Relaxed structures: Pnna GeAsSe(001) on P4/nmm WO3(001)

1 cell of GeAsSe(001) on 2 of WO3(001), with [100] along [100]; the film is strained by +4.2% and +4.1% in the plane and −4.4% along its normal. The learned potential PET-MAD placed the film on the substrate, for up to three pairs of terminations. DFT then relaxed up to 6 Å on each side of the interface, with the rest of the substrate held and the rest of the film rigid, and the same atoms of each slab alone.

The strained slab of Pnna GeAsSe(001) alone (16 As, 16 Ge and 16 Se atoms), relaxed in r2SCAN+rVV10:
48
Lattice="5.3025 0 0 0 10.6049 0 0 0 33.6" pbc="T T F"
Se 5.067 4.944 6.627
Se 3.221 8.245 6.627
As 0.631 0.413 6.919
As 2.353 2.17 6.92
Ge 4.143 6.594 8.074
Ge 1.204 3.94 8.267
Ge 1.781 9.249 8.266
Ge 4.143 1.292 8.47
As 2.353 5.708 9.623
As 0.63 7.482 9.623
Se 5.042 2.967 9.9
Se 3.245 10.221 9.901
Se 2.415 2.906 12.359
Se 0.573 10.26 12.366
As 5.012 5.681 12.556
As 3.294 7.481 12.563
Ge 1.498 1.282 13.828
Ge 3.884 3.937 13.955
Ge 4.414 9.227 13.967
Ge 1.497 6.583 14.088
As 3.293 0.382 15.358
As 5.005 2.184 15.356
Se 2.424 4.968 15.562
Se 0.583 8.202 15.566
Se 5.068 4.959 18.036
Se 3.233 8.201 18.036
As 0.635 0.376 18.238
As 2.345 2.184 18.239
Ge 4.146 6.578 19.511
Ge 1.22 3.923 19.648
Ge 1.763 9.231 19.637
Ge 4.138 1.274 19.767
As 2.349 5.679 21.032
As 0.635 7.482 21.037
Se 5.054 2.894 21.242
Se 3.221 10.259 21.244
Se 2.373 2.964 23.69
Se 0.587 10.215 23.691
As 4.997 5.702 23.979
As 3.276 7.484 23.98
Ge 1.478 1.289 25.12
Ge 3.836 3.941 25.327
Ge 4.425 9.251 25.334
Ge 1.482 6.593 25.517
As 3.269 0.417 26.676
As 4.993 2.169 26.672
Se 2.414 4.959 26.971
Se 0.548 8.225 26.972
